Relaxed structures: P4/nmm SnO(001) on R-3m Ba3V2O8(01-12)

6 cells of SnO(001) on 2 of Ba3V2O8(01-12), with [100] along [01-1-1]; the film is strained by +3.1% and +1.0% in the plane and −0.5% along its normal. The learned potential PET-MAD placed the film on the substrate, for up to three pairs of terminations. DFT then relaxed up to 6 Å on each side of the interface, with the rest of the substrate held and the rest of the film rigid, and the same atoms of each slab alone.

The interface (24 Ba, 124 O, 60 Sn and 16 V atoms), relaxed in r2SCAN+rVV10:
224
Lattice="0 7.8337 0 -11.5015 0 0 0 0 56" pbc="T T F"
O -5.763 6.183 7.097
O -0.013 6.183 7.097
Ba -8.633 5.485 7.665
Ba -2.883 5.485 7.665
O -5.784 1.034 7.905
O -0.033 1.034 7.905
V -5.761 7.279 8.388
V -0.01 7.279 8.388
O -10.039 3.849 9.197
O -4.289 3.849 9.197
O -7.213 3.852 9.201
O -1.462 3.852 9.201
O -10.054 7.022 9.335
O -4.303 7.022 9.335
Ba -8.619 1.533 9.427
Ba -2.868 1.533 9.427
O -7.199 7.007 9.357
O -1.448 7.007 9.357
V -5.751 3.64 10.074
V 0 3.64 10.074
O -5.75 2.114 10.833
O 0.001 2.114 10.833
Ba -8.625 5.387 11.182
Ba -2.874 5.387 11.182
O -5.751 4.824 11.321
O 0 4.824 11.321
O -8.628 0.279 11.753
O -2.877 0.279 11.753
Ba -5.75 7.557 11.911
Ba 0.001 7.557 11.911
O -8.625 3.012 12.25
O -2.874 3.012 12.25
V -8.626 1.482 12.976
V -2.875 1.482 12.976
O -10.025 5.928 13.669
O -7.227 5.928 13.669
O -4.274 5.928 13.669
O -1.476 5.928 13.669
Ba -5.751 3.612 13.812
Ba 0 3.612 13.812
O -10.025 1.297 13.954
O -7.227 1.297 13.954
O -4.274 1.297 13.954
O -1.476 1.297 13.954
V -8.626 5.742 14.648
V -2.875 5.742 14.648
O -8.626 4.199 15.37
O -2.875 4.199 15.37
Ba -5.751 7.494 15.661
Ba 0 7.494 15.661
O -8.626 6.955 15.864
O -2.875 6.955 15.864
O -5.751 2.38 16.27
O 0 2.38 16.27
Ba -8.626 1.841 16.474
Ba -2.875 1.841 16.474
O -5.751 5.136 16.764
O 0 5.136 16.764
V -5.751 3.593 17.486
V 0 3.593 17.486
O -10.102 0.205 18.18
O -7.15 0.205 18.18
O -4.352 0.205 18.18
O -1.399 0.205 18.18
Ba -8.626 5.723 18.323
Ba -2.875 5.723 18.323
O -10.102 3.407 18.465
O -7.15 3.407 18.465
O -4.352 3.407 18.465
O -1.399 3.407 18.465
V -5.751 0.019 19.159
V 0 0.019 19.159
O -5.743 6.312 19.861
O -0.004 6.318 19.878
Ba -8.639 1.768 20.222
Ba -2.876 1.76 20.242
O -5.722 1.218 20.397
O 0.001 1.223 20.378
O -8.642 4.49 20.787
O -2.945 4.487 20.8
Ba -5.751 3.957 20.945
Ba -0.004 3.955 20.927
O -8.503 7.213 21.266
O -2.836 7.212 21.335
V -8.614 5.689 22.019
V -2.899 5.665 22.054
O -7.188 2.393 22.709
O -1.482 2.354 22.653
Ba -0.147 7.771 22.736
O -10.019 2.151 22.814
Ba -5.872 7.797 22.755
O -7.179 5.439 22.923
O -1.436 5.419 22.898
O -10.094 5.537 22.872
O -4.357 5.484 22.952
O -4.278 2.166 23.159
V -8.543 2.023 23.736
V -2.677 2.02 23.867
O -8.249 0.478 24.299
O -2.32 0.466 24.375
Ba -11.39 3.864 24.404
Ba -5.76 3.903 24.505
O -8.614 3.143 25.022
O -2.423 3.129 25.142
Sn -11.421 1.686 27.319
Sn -7.542 1.718 27.322
Sn -3.798 1.728 27.308
Sn -3.766 5.665 27.344
Sn -11.417 5.716 27.404
Sn -7.572 5.672 27.373
O -9.476 1.71 28.437
O -1.861 1.711 28.401
O -11.418 3.671 28.395
O -3.75 3.703 28.43
O -7.585 3.717 28.458
O -5.659 5.644 28.519
O -9.524 5.669 28.495
O -1.821 5.665 28.476
O -11.424 7.629 28.461
O -7.576 7.563 28.506
O -3.757 7.572 28.474
O -5.665 1.73 28.65
Sn -1.843 3.669 29.541
Sn -9.495 3.668 29.56
Sn -5.665 3.691 29.63
Sn -9.469 7.63 29.611
Sn -5.659 7.601 29.649
Sn -1.875 7.629 29.591
Sn -11.419 1.732 32.074
Sn -7.585 1.732 32.074
Sn -3.752 1.732 32.074
Sn -11.419 5.649 32.074
Sn -7.585 5.649 32.074
Sn -3.752 5.649 32.074
O -9.503 1.733 33.221
O -5.669 1.733 33.221
O -1.835 1.733 33.221
O -11.42 3.689 33.186
O -7.586 3.689 33.186
O -3.752 3.689 33.186
O -9.503 5.65 33.221
O -5.669 5.65 33.221
O -1.835 5.65 33.221
O -11.42 7.606 33.186
O -7.586 7.606 33.186
O -3.752 7.606 33.186
Sn -9.503 3.691 34.331
Sn -5.67 3.691 34.331
Sn -1.836 3.691 34.331
Sn -9.503 7.608 34.331
Sn -5.67 7.608 34.331
Sn -1.836 7.608 34.331
Sn -11.419 1.732 36.821
Sn -7.585 1.732 36.821
Sn -3.752 1.732 36.821
Sn -11.419 5.649 36.821
Sn -7.585 5.649 36.821
Sn -3.752 5.649 36.821
O -11.42 3.689 37.933
O -7.586 3.689 37.933
O -3.752 3.689 37.933
O -11.42 7.606 37.933
O -7.586 7.606 37.933
O -3.752 7.606 37.933
O -9.503 1.733 37.968
O -5.669 1.733 37.968
O -1.835 1.733 37.968
O -9.503 5.65 37.968
O -5.669 5.65 37.968
O -1.835 5.65 37.968
Sn -9.503 3.691 39.078
Sn -5.67 3.691 39.078
Sn -1.836 3.691 39.078
Sn -9.503 7.608 39.078
Sn -5.67 7.608 39.078
Sn -1.836 7.608 39.078
Sn -11.419 1.732 41.568
Sn -7.585 1.732 41.568
Sn -3.752 1.732 41.568
Sn -11.419 5.649 41.568
Sn -7.585 5.649 41.568
Sn -3.752 5.649 41.568
O -9.503 1.733 42.715
O -5.669 1.733 42.715
O -1.835 1.733 42.715
O -11.42 3.689 42.68
O -7.586 3.689 42.68
O -3.752 3.689 42.68
O -9.503 5.65 42.715
O -5.669 5.65 42.715
O -1.835 5.65 42.715
O -11.42 7.606 42.68
O -7.586 7.606 42.68
O -3.752 7.606 42.68
Sn -9.503 3.691 43.825
Sn -5.67 3.691 43.825
Sn -1.836 3.691 43.825
Sn -9.503 7.608 43.825
Sn -5.67 7.608 43.825
Sn -1.836 7.608 43.825
Sn -11.423 1.736 46.465
Sn -7.589 1.736 46.465
Sn -3.755 1.736 46.465
Sn -11.423 5.653 46.465
Sn -7.589 5.653 46.465
Sn -3.755 5.653 46.465
O -9.508 1.736 47.616
O -5.674 1.736 47.616
O -1.84 1.736 47.616
O -11.425 3.694 47.578
O -7.591 3.694 47.578
O -3.757 3.694 47.578
O -9.508 5.653 47.616
O -5.674 5.653 47.616
O -1.84 5.653 47.616
O -11.425 7.611 47.578
O -7.591 7.611 47.578
O -3.757 7.611 47.578
Sn -9.506 3.694 48.73
Sn -5.673 3.694 48.73
Sn -1.839 3.694 48.73
Sn -9.506 7.611 48.73
Sn -5.673 7.611 48.73
Sn -1.839 7.611 48.73

The strained slab of P4/nmm SnO(001) alone (60 O and 60 Sn atoms), relaxed in r2SCAN+rVV10:
120
Lattice="0 7.8337 0 -11.5015 0 0 0 0 35.84" pbc="T T F"
Sn -11.411 1.753 7.218
Sn -7.577 1.754 7.217
Sn -3.744 1.753 7.218
Sn -11.411 5.67 7.217
Sn -7.577 5.671 7.217
Sn -3.743 5.67 7.217
O -11.411 3.712 8.33
O -7.577 3.712 8.329
O -3.743 3.712 8.329
O -11.411 7.628 8.33
O -7.577 7.63 8.33
O -3.744 7.628 8.33
O -9.493 1.754 8.367
O -5.661 1.753 8.368
O -1.827 1.753 8.367
O -9.494 5.671 8.367
O -5.66 5.67 8.368
O -1.827 5.67 8.367
Sn -9.494 3.712 9.477
Sn -5.66 3.712 9.477
Sn -1.826 3.711 9.477
Sn -9.494 7.629 9.478
Sn -5.66 7.629 9.478
Sn -1.826 7.628 9.477
Sn -11.409 1.751 12.044
Sn -7.575 1.751 12.044
Sn -3.741 1.751 12.044
Sn -11.409 5.668 12.044
Sn -7.575 5.668 12.044
Sn -3.741 5.668 12.044
O -9.492 1.752 13.191
O -5.658 1.752 13.191
O -1.825 1.752 13.191
O -11.41 3.708 13.157
O -7.576 3.708 13.157
O -3.742 3.708 13.157
O -9.492 5.669 13.191
O -5.658 5.669 13.191
O -1.825 5.669 13.191
O -11.41 7.624 13.157
O -7.576 7.624 13.157
O -3.742 7.624 13.157
Sn -9.493 3.71 14.301
Sn -5.659 3.71 14.301
Sn -1.825 3.71 14.301
Sn -9.493 7.627 14.301
Sn -5.659 7.627 14.301
Sn -1.825 7.627 14.301
Sn -11.409 1.751 16.791
Sn -7.575 1.751 16.791
Sn -3.741 1.751 16.791
Sn -11.409 5.668 16.791
Sn -7.575 5.668 16.791
Sn -3.741 5.668 16.791
O -9.492 1.752 17.938
O -5.658 1.752 17.938
O -1.825 1.752 17.938
O -11.41 3.708 17.904
O -7.576 3.708 17.904
O -3.742 3.708 17.904
O -9.492 5.669 17.938
O -5.658 5.669 17.938
O -1.825 5.669 17.938
O -11.41 7.624 17.904
O -7.576 7.624 17.904
O -3.742 7.624 17.904
Sn -9.493 3.71 19.048
Sn -5.659 3.71 19.048
Sn -1.825 3.71 19.048
Sn -9.493 7.627 19.048
Sn -5.659 7.627 19.048
Sn -1.825 7.627 19.048
Sn -11.409 1.751 21.538
Sn -7.575 1.751 21.538
Sn -3.741 1.751 21.538
Sn -11.409 5.668 21.538
Sn -7.575 5.668 21.538
Sn -3.741 5.668 21.538
O -9.492 1.752 22.685
O -5.658 1.752 22.685
O -1.825 1.752 22.685
O -11.41 3.708 22.65
O -7.576 3.708 22.65
O -3.742 3.708 22.65
O -9.492 5.669 22.685
O -5.658 5.669 22.685
O -1.825 5.669 22.685
O -11.41 7.624 22.65
O -7.576 7.624 22.65
O -3.742 7.624 22.65
Sn -9.493 3.71 23.795
Sn -5.659 3.71 23.795
Sn -1.825 3.71 23.795
Sn -9.493 7.627 23.795
Sn -5.659 7.627 23.795
Sn -1.825 7.627 23.795
Sn -11.413 1.755 26.435
Sn -7.579 1.755 26.435
Sn -3.745 1.755 26.435
Sn -11.413 5.672 26.435
Sn -7.579 5.672 26.435
Sn -3.745 5.672 26.435
O -11.415 3.713 27.548
O -7.581 3.713 27.548
O -3.747 3.713 27.548
O -11.415 7.63 27.548
O -7.581 7.63 27.548
O -3.747 7.63 27.548
O -9.498 1.755 27.586
O -5.664 1.755 27.586
O -1.83 1.755 27.586
O -9.498 5.672 27.586
O -5.664 5.672 27.586
O -1.83 5.672 27.586
Sn -9.496 3.713 28.7
Sn -5.662 3.713 28.7
Sn -1.828 3.713 28.7
Sn -9.496 7.63 28.7
Sn -5.662 7.63 28.7
Sn -1.828 7.63 28.7
